Relaxed structures: AgIn4AlSe8

In AgIn4AlSe8, every In atom was replaced by Sc or Ga. Each began in the structure of AgIn4AlSe8, and the atoms and the lattice relaxed within its symmetry.

AgIn4AlSe8 (P-42m), relaxed in PBEsol (VASP):
{"group": "P-42m", "cell": {"a": 5.787, "c": 11.416}, "sites": [["Ag", "1a", 0, 0, 0], ["Al", "1b", 0.5, 0.5, 0.5], ["In", "4m", 0, 0.5, 0.2515], ["Se", "4n", 0.2392, 0.2392, 0.4001], ["Se", "4n", 0.2739, 0.2739, 0.883]]}

AgIn4AlSe8 (P-42m), relaxed in MS2 (VASP):
{"group": "P-42m", "cell": {"a": 5.817, "c": 11.682}, "sites": [["Ag", "1a", 0, 0, 0], ["Al", "1b", 0.5, 0.5, 0.5], ["In", "4m", 0, 0.5, 0.2557], ["Se", "4n", 0.2445, 0.2445, 0.3998], ["Se", "4n", 0.2669, 0.2669, 0.8749]]}

AgSc4AlSe8 (P-42m), relaxed in PBEsol (VASP):
{"group": "P-42m", "cell": {"a": 5.91, "c": 11.019}, "sites": [["Ag", "1a", 0, 0, 0], ["Al", "1b", 0.5, 0.5, 0.5], ["Sc", "4m", 0, 0.5, 0.2492], ["Se", "4n", 0.2495, 0.2495, 0.3919], ["Se", "4n", 0.2673, 0.2673, 0.8768]]}

AgSc4AlSe8 (P-42m), relaxed in MS2 (VASP):
{"group": "P-42m", "cell": {"a": 6.031, "c": 11.061}, "sites": [["Ag", "1a", 0, 0, 0], ["Al", "1b", 0.5, 0.5, 0.5], ["Sc", "4m", 0, 0.5, 0.2503], ["Se", "4n", 0.2564, 0.2564, 0.3914], ["Se", "4n", 0.2614, 0.2614, 0.8733]]}

AgGa4AlSe8 (P-42m), relaxed in MS2 (VASP):
{"group": "P-42m", "cell": {"a": 5.472, "c": 11.676}, "sites": [["Ag", "1a", 0, 0, 0], ["Al", "1b", 0.5, 0.5, 0.5], ["Ga", "4m", 0, 0.5, 0.2579], ["Se", "4n", 0.2364, 0.2364, 0.3904], ["Se", "4n", 0.2665, 0.2665, 0.8611]]}

AgGa4AlSe8 (P-42m), held on the lattice of AgIn4AlSe8, relaxed in r2SCAN (VASP):
{"group": "P-42m", "cell": {"a": 5.839, "c": 11.688}, "sites": [["Ag", "1a", 0, 0, 0], ["Al", "1b", 0.5, 0.5, 0.5], ["Ga", "4m", 0, 0.5, 0.2626], ["Se", "4n", 0.2491, 0.2491, 0.3908], ["Se", "4n", 0.2536, 0.2536, 0.8517]]}

AgGa4AlSe8 (P-42m), held on the lattice of AgIn4AlSe8, relaxed in PBEsol (VASP):
{"group": "P-42m", "cell": {"a": 5.787, "c": 11.416}, "sites": [["Ag", "1a", 0, 0, 0], ["Al", "1b", 0.5, 0.5, 0.5], ["Ga", "4m", 0, 0.5, 0.2588], ["Se", "4n", 0.2437, 0.2437, 0.3909], ["Se", "4n", 0.2586, 0.2586, 0.86]]}

AgGa4AlSe8 (P-42m), held on the lattice of AgIn4AlSe8, relaxed in MS2 (VASP):
{"group": "P-42m", "cell": {"a": 5.818, "c": 11.681}, "sites": [["Ag", "1a", 0, 0, 0], ["Al", "1b", 0.5, 0.5, 0.5], ["Ga", "4m", 0, 0.5, 0.2652], ["Se", "4n", 0.2483, 0.2483, 0.3924], ["Se", "4n", 0.2516, 0.2516, 0.8495]]}
